Relaxed structures from a DFT study of interstitial H in amorphous In-Zn oxide (In:Zn = 5:1)

They can include metastable forms and reference structures, such as a clean host or a free molecule. Learned potentials proposed many of the starting structures, and made any amorphous part.

A periodic cell (HIn60O102Zn12, charge +1), relaxed in r2SCAN:
175
Lattice="13.2524 0 0 0 13.2524 0 0 0 13.2524" pbc="T T T"
O 12.251 5.473 -0.001
O 4.341 2.353 0.121
In 7.027 9.715 0.055
Zn 4.327 11.794 0.302
In 7.444 6.529 0.386
O 4.757 9.898 0.442
O 6.382 4.744 0.539
In 10.172 11.578 0.591
O 11.408 2.905 0.703
O 6.059 12.778 0.743
O 8.82 0.045 0.848
O 1.759 4.171 0.88
Zn 9.766 4.389 1.086
O 1.505 9.294 1.301
O 8.547 10.549 1.448
O 3.171 12.961 1.372
O 6.766 8.213 1.515
O 11.768 10.264 1.493
In 10.197 1.442 1.669
In 13.066 12.015 1.74
In 4.843 1.094 1.751
In 1.691 2.243 1.757
In 12.699 4.604 1.83
In 2.377 5.984 1.793
In 12.925 8.327 1.855
O 10.936 7.663 1.963
O 11.14 12.833 2.038
O 8.39 5.806 2.147
O 8.843 3.014 2.189
Zn 4.943 9.387 2.346
In 7.026 4.144 2.438
In 7.261 12.088 2.381
O 0.672 0.564 2.519
O 3.666 7.803 2.474
O 0.446 6.391 2.557
Zn 10.226 9.574 2.611
O 10.878 4.776 2.865
O 6.03 2.39 3.026
O 3.275 1.894 3.069
O 0.407 3.301 3.128
Zn 7.456 8.649 3.273
O 6.409 10.329 3.343
O 0.978 11.317 3.347
In 2.118 9.361 3.362
In 2.58 12.78 3.361
In 9.952 6.58 3.497
O 5.517 13.002 3.538
O 3.028 5.06 3.603
O 3.653 10.756 3.556
O 10.925 1.673 3.736
O 8.343 13.153 3.745
O 5.775 4.924 3.99
O 9.203 8.503 3.961
O 0.032 8.895 3.965
In 13.022 1.44 4.207
In 4.368 3.287 4.2
In 9.81 3.426 4.192
In 4.252 6.761 4.22
O 10.755 10.711 4.204
In 10.299 12.842 4.301
Zn 1.219 4.475 4.448
O 6.238 7.632 4.481
In 6.818 1.075 4.711
In 12.804 10.871 4.847
In 5.266 11.236 4.909
O 8.855 5.426 4.971
O 1.837 0.56 5.106
O 2.555 8.065 5.105
H 5.963 8.351 5.121
O 12.288 12.963 5.232
O 11.269 7.159 5.254
O 8.307 2.464 5.35
In 0.176 7.477 5.476
In 6.875 5.672 5.638
O 0.316 2.875 5.658
In 10.353 9.151 5.745
O 5.131 1.824 5.885
O 1.051 5.669 5.934
O 3.334 3.797 6.092
O 10.731 3.918 6.08
O 4.793 6.252 6.233
O 5.161 9.37 6.176
O 1.242 10.529 6.159
O 6.479 12.575 6.201
O 9.687 12.938 6.34
O 3.812 11.751 6.425
In 2.062 2.218 6.543
In 10.063 5.856 6.706
In 3.091 9.541 6.667
O 11.746 10.533 6.749
In 1.855 12.457 6.687
O 8.685 9.785 6.783
In 2.841 5.997 6.928
In 8.196 11.763 7.031
In 9.159 2.738 7.23
O 6.738 4.218 7.249
O 7.572 6.92 7.233
In 12.335 3.348 7.286
In 11.51 12.874 7.335
In 4.882 0.124 7.44
In 4.926 3.33 7.456
O 0.234 8.144 7.515
In 5.574 7.829 7.611
O 2.785 0.764 7.845
O 10.508 7.614 7.762
O 11.156 1.743 7.867
O 3.353 7.814 7.957
O 0.249 12.623 8.04
In 0.099 10.223 8.092
O 0.862 2.733 8.34
O 9.375 4.628 8.381
O 12.551 5.066 8.436
In 8.647 8.426 8.403
O 3.07 4.833 8.659
O 2.219 10.168 8.695
O 8.606 1.641 8.832
O 5.349 1.819 8.813
In 12.302 7.088 8.86
In 7.345 5.343 8.964
O 7.751 11.92 9.013
O 6.674 9.015 9.053
O 5.603 6.459 9.274
In 1.131 4.569 9.399
O 4.698 12.4 9.357
O 10.956 12.516 9.368
In 1.141 0.988 9.473
Zn 7.126 2.186 9.8
In 2.382 8.314 9.79
In 10.424 1.414 9.941
In 6.201 10.935 9.907
O 8.644 6.694 9.969
O 0.955 6.77 10.031
O 9.486 9.527 10.036
O 12.689 10.072 10.08
Zn 4.107 5.651 10.176
In 3.03 11.226 10.411
In 9.307 11.639 10.396
In 4.423 0.888 10.629
O 2.653 1.917 10.63
O 7.115 3.979 10.587
In 9.977 5.153 10.575
Zn 5.569 8.061 10.58
O 1.343 12.501 10.591
O 4.656 9.898 10.723
O 12.514 1.105 10.762
O 11.414 6.857 10.78
O 10.844 3.319 10.885
In 12.533 12.141 10.893
O 3.769 7.397 11.086
Zn 8.532 8.144 11.188
O 9.197 0.301 11.302
In 11.246 9.153 11.268
O 0.749 4.216 11.402
O 6.286 1.443 11.475
O 4.09 4.362 11.501
O 2.059 9.603 11.568
O 7.393 11.198 11.795
O 10.865 11.232 11.929
O 3.641 12.611 11.944
In 12.506 2.778 12.129
In 0.449 6.391 12.061
O 6.836 7.947 12.095
In 5.805 3.512 12.234
In 2.567 3.253 12.311
In 7.5 0.053 12.478
Zn 1.824 13.221 12.557
O 9.679 8.604 12.661
O 9.305 5.532 12.763
O 12.699 8.293 12.762
Zn 0.642 9.956 12.84
In 3.31 8.534 12.893
O 1.095 1.75 13.026
O 0.327 11.89 12.977
O 2.154 6.835 13.198
In 10.801 6.977 13.234

A periodic cell (HIn60O102Zn12, charge +1), relaxed in HSE06:
175
Lattice="13.2524 0 0 0 13.2524 0 0 0 13.2524" pbc="T T T"
O 12.311 5.516 0
In 7.104 9.692 0.028
O 4.366 2.337 0.103
Zn 4.355 11.781 0.33
In 7.485 6.499 0.38
O 4.813 9.871 0.43
O 6.444 4.71 0.511
In 10.163 11.613 0.601
O 11.418 2.932 0.693
O 6.085 12.789 0.744
O 8.882 0.099 0.786
O 1.836 4.219 0.875
Zn 9.776 4.405 1.104
O 1.382 9.342 1.421
O 8.519 10.589 1.436
O 3.193 12.953 1.393
O 6.832 8.194 1.504
O 11.702 10.286 1.492
In 4.836 1.089 1.742
In 10.227 1.464 1.668
In 13.04 12.018 1.742
In 1.685 2.299 1.764
In 12.7 4.651 1.835
In 2.419 6.045 1.774
In 12.89 8.345 1.942
O 10.941 7.641 1.954
O 11.146 12.859 2.041
O 8.867 3.019 2.208
O 8.396 5.788 2.152
Zn 5.074 9.12 2.229
In 7.035 4.122 2.426
In 7.213 12.048 2.397
O 0.671 0.605 2.516
O 0.483 6.403 2.525
O 3.672 7.788 2.517
Zn 10.225 9.602 2.632
O 10.893 4.79 2.88
O 6.036 2.372 2.989
O 3.274 1.92 3.051
O 0.398 3.339 3.118
Zn 7.466 8.659 3.312
O 6.319 10.278 3.306
In 2.104 9.444 3.388
O 0.886 11.371 3.372
In 2.512 12.821 3.36
In 9.959 6.584 3.498
O 5.564 12.979 3.525
O 3.046 5.074 3.607
O 10.942 1.685 3.739
O 3.503 10.922 3.72
O 8.357 13.11 3.714
O 5.811 4.879 3.995
O 9.221 8.506 3.956
O 0.007 8.914 4.034
In 13.033 1.458 4.219
In 4.383 3.288 4.174
In 9.824 3.427 4.192
O 10.741 10.729 4.236
In 4.182 6.791 4.274
In 10.299 12.858 4.317
Zn 1.221 4.53 4.416
O 6.205 7.624 4.465
In 6.853 1.049 4.663
In 12.779 10.895 4.885
In 5.222 11.233 4.886
O 8.872 5.445 4.978
O 1.824 0.598 5.128
O 2.536 8.14 5.081
H 5.934 8.342 5.104
O 8.344 2.425 5.338
O 11.279 7.179 5.28
O 12.27 12.996 5.254
In 6.883 5.697 5.605
In 0.194 7.526 5.551
O 0.338 2.907 5.663
O 5.168 1.762 5.786
In 10.359 9.156 5.757
O 1.103 5.72 5.912
O 10.732 3.92 6.078
O 3.415 3.752 6.162
O 4.781 6.238 6.217
O 5.141 9.356 6.154
O 1.224 10.552 6.197
O 6.462 12.525 6.195
O 9.682 12.891 6.352
O 3.802 11.727 6.49
In 2.059 2.245 6.586
In 10.084 5.855 6.699
In 3.081 9.56 6.657
In 1.855 12.477 6.678
O 8.687 9.766 6.786
O 11.743 10.528 6.768
In 2.868 5.921 6.964
In 8.178 11.733 7.024
In 9.163 2.758 7.218
O 6.802 4.209 7.19
O 7.528 6.936 7.216
In 5.096 3.17 7.329
In 12.333 3.344 7.276
In 11.503 12.893 7.346
In 4.885 0.03 7.471
In 5.545 7.816 7.579
O 0.212 8.161 7.594
O 2.792 0.767 7.842
O 10.471 7.601 7.77
O 11.157 1.753 7.86
O 3.327 7.809 7.9
O 0.25 12.637 8.033
In 0.089 10.262 8.115
O 0.833 2.733 8.37
O 9.371 4.642 8.365
O 12.497 5.091 8.405
In 8.616 8.417 8.4
O 2.893 4.903 8.731
O 2.213 10.149 8.715
O 5.381 1.725 8.764
O 8.63 1.669 8.815
In 7.336 5.311 8.934
In 12.237 7.107 8.895
O 6.627 8.995 9.047
O 7.725 11.85 9.003
O 5.585 6.394 9.203
In 1.006 4.592 9.441
O 4.695 12.337 9.4
O 10.962 12.54 9.376
In 1.156 0.986 9.485
In 2.29 8.264 9.696
Zn 7.141 2.129 9.812
In 10.428 1.427 9.936
O 8.588 6.665 9.96
O 9.463 9.525 10.035
In 6.195 10.89 9.962
Zn 4.09 5.586 10.129
O 0.855 6.792 10.099
O 12.651 10.113 10.084
In 3.009 11.19 10.43
In 9.305 11.649 10.365
O 7.076 3.945 10.547
Zn 5.614 7.975 10.515
In 4.428 0.829 10.65
O 2.685 1.877 10.646
In 9.962 5.161 10.564
O 1.336 12.501 10.593
O 12.512 1.116 10.787
O 11.299 6.902 10.768
O 4.662 9.867 10.844
O 10.849 3.339 10.872
O 3.754 7.379 10.914
In 12.531 12.155 10.918
O 9.141 0.31 11.229
Zn 8.559 8.104 11.185
In 11.229 9.197 11.286
O 0.756 4.214 11.439
O 6.274 1.409 11.469
O 4.099 4.38 11.533
O 2.038 9.57 11.537
O 7.401 11.192 11.798
O 10.839 11.266 11.932
O 3.629 12.564 11.96
In 12.509 2.794 12.131
O 6.836 7.913 12.096
In 5.804 3.499 12.219
In 0.559 6.443 12.154
In 2.591 3.241 12.309
In 7.514 0.049 12.481
In 3.516 8.581 12.622
Zn 1.828 13.218 12.584
O 9.662 8.608 12.671
O 9.341 5.557 12.77
O 12.689 8.303 12.751
Zn 0.697 9.919 12.895
O 1.119 1.775 13.043
O 0.334 11.875 12.997
O 2.287 6.968 13.196
In 10.848 7.003 13.202

A periodic cell (In60O102Zn12), relaxed in r2SCAN:
174
Lattice="13.2524 0 0 0 13.2524 0 0 0 13.2524" pbc="T T T"
O 12.22 5.441 0.008
In 10.794 6.964 0.032
O 4.31 2.28 0.113
In 6.819 9.668 0.05
O 4.72 9.871 0.238
In 7.477 6.447 0.298
Zn 4.259 11.703 0.367
O 6.399 4.677 0.504
In 10.102 11.483 0.601
O 11.356 2.851 0.703
O 6.044 12.674 0.783
O 8.825 13.234 0.769
O 1.738 4.112 0.898
Zn 9.766 4.33 1.078
O 1.516 9.284 1.297
O 6.855 8.092 1.384
O 8.43 10.496 1.449
O 3.101 12.933 1.351
O 11.709 10.213 1.493
In 4.821 1.023 1.744
In 10.129 1.374 1.69
In 12.992 11.982 1.733
In 1.659 2.198 1.765
In 12.67 4.565 1.841
In 2.336 5.908 1.854
In 12.953 8.297 1.891
O 10.938 7.645 2.009
O 8.408 5.727 2.095
O 11.067 12.763 2.072
O 8.823 2.967 2.194
In 7.01 4.109 2.422
O 3.512 7.622 2.381
O 0.599 0.548 2.525
In 7.267 12.006 2.471
O 0.391 6.33 2.616
Zn 10.194 9.511 2.646
O 10.86 4.749 2.873
O 5.992 2.362 2.989
O 3.247 1.821 3.074
O 0.387 3.269 3.144
Zn 7.323 8.609 3.082
In 2.3 9.35 3.296
O 0.911 11.28 3.292
In 2.461 12.797 3.36
In 9.876 6.55 3.479
O 5.572 12.984 3.502
O 8.4 0.01 3.645
O 10.929 1.648 3.743
O 3.03 5.002 3.671
O 3.51 10.971 3.75
O 6.826 10.402 3.946
O 5.773 4.874 3.972
O 9.108 8.47 3.981
O 0.134 8.862 3.964
In 13.004 1.436 4.248
In 4.33 3.278 4.183
In 9.813 3.396 4.186
In 4.387 6.867 4.153
O 10.768 10.639 4.22
In 10.309 12.793 4.277
Zn 1.222 4.455 4.448
O 6.398 7.535 4.478
In 6.826 1.101 4.668
In 12.833 10.823 4.845
In 5.192 11.347 4.897
O 8.866 5.384 4.978
O 1.774 0.586 5.143
O 2.792 8.182 5.079
O 11.243 7.128 5.219
O 12.276 12.92 5.236
O 8.302 2.46 5.342
In 0.127 7.427 5.427
Zn 7.03 9.069 5.535
In 6.877 5.683 5.595
O 0.298 2.899 5.688
In 10.371 9.106 5.747
O 5.127 1.838 5.838
O 1.077 5.693 5.91
O 3.336 3.783 6.147
O 10.723 3.89 6.09
O 4.814 6.241 6.223
O 1.234 10.536 6.183
O 6.453 12.664 6.207
O 9.683 12.854 6.306
O 5.307 9.495 6.46
O 3.809 11.753 6.518
In 2.039 2.234 6.592
In 10.079 5.833 6.693
In 3.13 9.573 6.718
O 8.53 9.708 6.659
In 1.84 12.46 6.702
O 11.713 10.503 6.767
In 2.869 5.979 6.896
In 8.14 11.778 6.982
In 9.109 2.767 7.229
O 6.8 4.212 7.239
O 7.565 6.943 7.212
In 12.302 3.314 7.321
In 11.495 12.838 7.331
In 4.985 3.316 7.41
O 0.183 8.134 7.44
In 4.87 0.134 7.491
O 10.503 7.637 7.71
In 5.52 7.748 7.697
O 2.767 0.762 7.868
O 11.118 1.703 7.859
O 3.338 7.796 7.963
In 0.095 10.192 8.093
O 0.228 12.627 8.053
O 0.824 2.723 8.38
O 9.388 4.632 8.383
O 12.522 5.07 8.421
In 8.659 8.361 8.431
O 3.023 4.865 8.673
O 2.157 10.141 8.711
O 8.568 1.612 8.792
O 5.33 1.825 8.815
In 12.335 7.101 8.844
In 7.356 5.304 8.997
O 7.729 11.796 8.955
O 6.742 8.896 9.127
O 5.582 6.363 9.306
In 1.105 4.587 9.401
O 4.708 12.4 9.401
O 10.918 12.482 9.36
In 1.107 0.962 9.493
Zn 7.113 2.126 9.818
In 6.142 10.832 9.829
In 10.377 1.37 9.925
In 2.514 8.318 9.882
O 8.666 6.668 9.985
O 0.977 6.793 10.021
O 9.521 9.498 10.009
O 12.68 10.058 10.09
Zn 4.051 5.607 10.219
O 4.489 9.717 10.269
In 2.988 11.199 10.433
In 9.264 11.593 10.377
O 2.62 1.878 10.644
O 7.109 3.925 10.593
In 10.02 5.146 10.577
Zn 5.53 7.972 10.632
O 1.31 12.478 10.616
In 4.389 0.857 10.671
O 12.462 1.067 10.768
O 11.458 6.836 10.755
O 10.826 3.281 10.862
In 12.496 12.117 10.904
O 9.076 0.259 11.222
O 3.782 7.302 11.231
Zn 8.52 8.173 11.186
In 11.259 9.131 11.283
O 0.707 4.188 11.398
O 6.263 1.392 11.485
O 4.069 4.271 11.494
O 2.115 9.563 11.647
O 7.286 11.113 11.726
O 10.814 11.215 11.927
In 0.399 6.378 12.034
O 6.842 7.893 12.044
O 3.628 12.554 11.958
In 12.47 2.739 12.135
In 5.784 3.443 12.235
In 2.525 3.215 12.32
In 7.429 13.196 12.474
O 9.711 8.576 12.645
Zn 1.818 13.17 12.605
O 9.336 5.496 12.735
O 12.685 8.275 12.791
Zn 0.648 9.93 12.827
O 1.052 1.71 13.029
O 0.28 11.856 12.981
In 3.249 8.433 13.141
O 2.032 6.759 13.241

A periodic cell (In60O102Zn12), relaxed in HSE06:
174
Lattice="13.2524 0 0 0 13.2524 0 0 0 13.2524" pbc="T T T"
O 12.239 5.465 0.027
O 2.052 6.777 0.008
In 10.815 6.982 0.025
In 6.818 9.662 0.042
O 4.332 2.253 0.071
In 7.488 6.444 0.305
O 4.721 9.854 0.25
Zn 4.278 11.702 0.371
O 6.444 4.658 0.481
In 10.095 11.505 0.601
O 8.885 0.035 0.709
O 11.37 2.861 0.697
O 6.064 12.692 0.783
O 1.804 4.11 0.899
Zn 9.766 4.341 1.088
O 1.5 9.274 1.326
O 6.912 8.101 1.373
O 8.395 10.55 1.407
O 3.124 12.933 1.365
O 11.69 10.227 1.481
In 4.818 1.029 1.724
In 10.154 1.391 1.688
In 12.975 11.986 1.743
In 1.651 2.218 1.771
In 12.66 4.582 1.853
In 2.363 5.903 1.859
In 12.975 8.274 1.922
O 10.974 7.626 2.012
O 8.413 5.721 2.099
O 11.066 12.773 2.079
O 8.846 2.971 2.212
In 7.022 4.101 2.407
O 3.512 7.606 2.407
O 0.6 0.561 2.528
In 7.247 11.992 2.482
O 0.419 6.311 2.604
Zn 10.241 9.505 2.655
O 6.007 2.352 2.933
O 10.863 4.759 2.891
O 3.254 1.842 3.047
O 0.383 3.285 3.138
Zn 7.316 8.609 3.092
In 2.311 9.363 3.301
O 0.887 11.294 3.298
In 2.441 12.81 3.346
In 9.875 6.555 3.479
O 5.592 12.981 3.497
O 8.408 13.23 3.636
O 10.943 1.653 3.745
O 3.059 4.992 3.681
O 3.491 11.006 3.75
O 5.815 4.841 3.977
O 9.124 8.478 3.953
O 0.148 8.851 3.989
O 6.791 10.399 3.953
In 4.351 3.277 4.156
In 9.828 3.397 4.191
In 4.367 6.897 4.181
O 10.787 10.643 4.228
In 13.014 1.442 4.253
In 10.318 12.796 4.278
Zn 1.234 4.486 4.432
O 6.382 7.54 4.476
In 6.852 1.106 4.62
In 12.838 10.822 4.86
In 5.172 11.373 4.886
O 8.873 5.406 4.989
O 1.783 0.598 5.138
O 2.839 8.255 5.065
O 11.236 7.157 5.234
O 12.276 12.929 5.238
O 8.336 2.437 5.341
In 0.102 7.447 5.478
In 6.877 5.707 5.582
Zn 6.992 9.078 5.552
O 5.162 1.855 5.714
O 0.318 2.903 5.691
In 10.358 9.124 5.744
O 1.123 5.743 5.883
O 10.729 3.9 6.092
O 3.38 3.758 6.213
O 4.801 6.251 6.212
O 1.232 10.543 6.206
O 6.431 12.662 6.22
O 9.693 12.797 6.302
O 5.3 9.496 6.503
O 3.795 11.743 6.519
In 2.044 2.246 6.613
In 10.077 5.836 6.694
In 3.13 9.574 6.734
O 8.526 9.709 6.653
In 1.828 12.47 6.68
O 11.725 10.488 6.761
In 2.888 5.936 6.93
In 8.123 11.776 6.976
In 9.115 2.794 7.225
O 6.829 4.23 7.217
O 7.526 6.964 7.208
In 5.099 3.212 7.31
In 12.306 3.305 7.31
In 11.495 12.845 7.33
In 4.857 0.055 7.535
O 0.147 8.137 7.477
O 10.474 7.62 7.72
In 5.502 7.741 7.711
O 2.768 0.751 7.849
O 11.123 1.706 7.85
O 3.324 7.793 7.96
O 0.229 12.638 8.038
In 0.09 10.196 8.103
O 0.814 2.714 8.393
O 9.378 4.645 8.373
O 12.509 5.074 8.393
In 8.639 8.357 8.428
O 2.911 4.934 8.733
O 2.143 10.119 8.732
O 8.587 1.641 8.778
O 5.35 1.766 8.757
In 12.3 7.095 8.861
O 7.716 11.758 8.942
In 7.338 5.296 8.996
O 6.733 8.881 9.143
O 5.566 6.347 9.3
In 1.034 4.592 9.426
O 4.701 12.377 9.438
O 10.919 12.495 9.354
In 1.115 0.952 9.492
Zn 7.113 2.09 9.812
In 10.375 1.375 9.916
In 2.487 8.296 9.873
In 6.143 10.81 9.852
O 8.64 6.645 9.984
O 9.508 9.498 10.003
O 0.922 6.815 10.062
O 12.646 10.083 10.086
Zn 4.03 5.596 10.22
O 4.486 9.719 10.292
In 9.265 11.593 10.349
In 2.969 11.174 10.45
O 7.075 3.9 10.563
In 10.008 5.151 10.581
Zn 5.524 7.954 10.636
O 1.292 12.47 10.609
In 4.391 0.822 10.709
O 2.634 1.839 10.654
O 11.409 6.841 10.745
O 12.455 1.069 10.775
O 10.819 3.288 10.859
In 12.483 12.124 10.906
O 9.04 0.252 11.164
O 3.76 7.307 11.218
Zn 8.521 8.155 11.182
In 11.245 9.148 11.282
O 0.697 4.178 11.417
O 6.26 1.367 11.475
O 4.066 4.271 11.51
O 2.097 9.551 11.651
O 7.269 11.113 11.729
O 10.798 11.232 11.925
O 3.602 12.526 11.967
In 12.465 2.736 12.131
In 0.422 6.389 12.071
O 6.842 7.883 12.051
In 5.782 3.441 12.218
In 2.536 3.199 12.318
In 7.446 13.19 12.471
O 9.72 8.569 12.631
Zn 1.801 13.171 12.607
O 9.352 5.517 12.746
O 12.676 8.275 12.784
Zn 0.64 9.926 12.852
O 1.059 1.722 13.038
O 0.272 11.857 13
In 3.254 8.439 13.104

A periodic cell (HIn60O102Zn12, charge +1), relaxed in r2SCAN:
175
Lattice="13.2524 0 0 0 13.2524 0 0 0 13.2524" pbc="T T T"
O 12.215 5.46 0.021
O 2.007 6.801 0.014
O 4.202 2.333 0.132
In 10.792 6.977 0.056
In 3.223 8.515 0.12
In 6.825 9.666 0.056
In 7.513 6.456 0.288
O 4.746 9.923 0.286
Zn 4.277 11.741 0.383
O 6.475 4.651 0.452
In 10.095 11.487 0.602
O 11.353 2.85 0.711
O 6.034 12.745 0.765
O 8.811 13.233 0.766
O 1.657 4.138 0.91
Zn 9.795 4.324 1.059
O 1.498 9.354 1.327
O 3.073 12.966 1.321
O 6.837 8.077 1.382
O 8.413 10.499 1.437
O 11.703 10.22 1.503
In 4.807 1.044 1.739
In 10.121 1.368 1.702
In 12.984 11.982 1.744
In 1.638 2.209 1.757
In 12.686 4.579 1.853
In 2.308 5.922 1.865
In 12.95 8.318 1.899
O 10.941 7.664 2.021
O 8.434 5.733 2.076
O 11.057 12.761 2.079
O 8.842 2.977 2.2
O 3.487 7.672 2.35
In 7.039 4.117 2.402
In 7.275 12.032 2.443
O 0.585 0.561 2.524
O 0.381 6.36 2.651
Zn 10.206 9.526 2.668
O 5.996 2.378 2.942
O 10.874 4.757 2.876
O 3.237 1.837 3.055
Zn 7.34 8.626 3.062
O 0.398 3.279 3.17
In 2.261 9.411 3.346
O 0.897 11.312 3.328
In 2.449 12.832 3.351
In 9.889 6.556 3.477
O 5.584 12.994 3.473
O 8.414 0.022 3.629
O 3.043 5.045 3.659
O 3.519 11.017 3.689
O 10.939 1.65 3.754
O 5.789 4.892 3.933
O 6.828 10.416 3.927
O 9.113 8.476 3.985
O 0.128 8.884 3.977
In 4.34 3.298 4.134
In 4.386 6.909 4.132
In 9.833 3.404 4.189
O 10.765 10.656 4.241
In 13.011 1.45 4.267
In 10.311 12.811 4.301
Zn 1.24 4.451 4.474
O 6.399 7.561 4.463
In 6.845 1.102 4.638
In 12.82 10.837 4.877
In 5.184 11.357 4.86
O 8.88 5.39 4.971
O 1.777 0.608 5.143
O 2.807 8.214 5.072
O 11.262 7.136 5.218
O 8.322 2.454 5.343
O 12.277 12.936 5.268
In 0.154 7.42 5.412
Zn 7.031 9.104 5.51
In 6.886 5.707 5.553
O 5.136 1.809 5.745
O 0.31 2.909 5.717
In 10.386 9.108 5.753
O 1.116 5.698 5.933
O 3.371 3.764 6.093
O 10.744 3.901 6.101
O 4.836 6.267 6.198
O 1.234 10.535 6.2
O 6.445 12.641 6.19
O 9.669 12.87 6.331
O 5.305 9.508 6.462
O 3.781 11.732 6.485
In 2.059 2.244 6.609
In 10.101 5.845 6.677
O 8.535 9.703 6.653
In 1.813 12.471 6.69
In 3.119 9.561 6.757
O 11.711 10.507 6.796
In 2.924 5.932 6.903
In 8.132 11.767 6.986
In 9.13 2.767 7.224
O 6.817 4.224 7.19
O 7.587 6.931 7.216
In 5.059 3.222 7.303
In 12.313 3.318 7.35
O 0.208 8.152 7.422
In 11.49 12.841 7.354
In 4.855 0.038 7.485
O 10.528 7.629 7.72
In 5.53 7.774 7.673
O 2.765 0.741 7.871
O 11.092 1.719 7.872
O 3.347 7.753 7.987
In 0.111 10.201 8.117
O 0.225 12.62 8.078
O 0.839 2.722 8.398
O 9.409 4.649 8.388
In 8.69 8.376 8.42
O 12.565 5.062 8.47
O 3.099 4.7 8.615
O 5.308 1.725 8.737
O 2.17 10.098 8.745
In 12.405 7.104 8.821
O 8.546 1.77 8.881
In 7.399 5.358 8.908
O 7.702 11.793 8.959
O 6.773 8.883 9.119
O 5.581 6.411 9.293
In 1.177 4.579 9.422
O 4.689 12.317 9.414
O 10.902 12.507 9.376
In 1.143 0.978 9.516
Zn 6.991 2.159 9.785
In 6.135 10.776 9.847
In 10.364 1.39 9.942
Zn 4.523 4.939 9.915
In 2.62 8.261 9.944
O 8.681 6.648 10.003
O 1.081 6.764 10.037
O 9.54 9.508 10.005
O 12.709 10.094 10.122
O 6.41 3.988 10.302
O 4.477 9.588 10.252
In 9.249 11.603 10.378
In 10.139 5.201 10.533
In 2.979 11.153 10.459
In 4.38 0.808 10.646
O 2.699 1.984 10.607
Zn 5.592 7.889 10.635
O 1.336 12.504 10.639
O 11.536 6.87 10.731
O 12.466 1.086 10.765
O 10.811 3.299 10.879
In 12.502 12.15 10.912
O 9.05 0.272 11.216
Zn 8.553 8.185 11.175
In 11.277 9.159 11.29
O 0.674 4.199 11.397
O 6.219 1.46 11.501
O 3.896 7.326 11.528
O 3.925 4.614 11.684
O 2.159 9.523 11.687
O 7.261 11.121 11.725
H 3.769 6.376 11.765
O 10.808 11.239 11.928
In 0.39 6.396 12.04
O 6.888 7.901 12.044
O 3.639 12.542 11.951
In 12.452 2.74 12.145
In 2.461 3.264 12.319
In 5.613 3.472 12.29
In 7.416 13.229 12.461
O 9.732 8.588 12.641
O 9.359 5.502 12.707
Zn 1.833 13.156 12.661
O 12.69 8.292 12.802
Zn 0.646 9.936 12.798
O 1.052 1.716 13.011
O 0.281 11.856 12.988
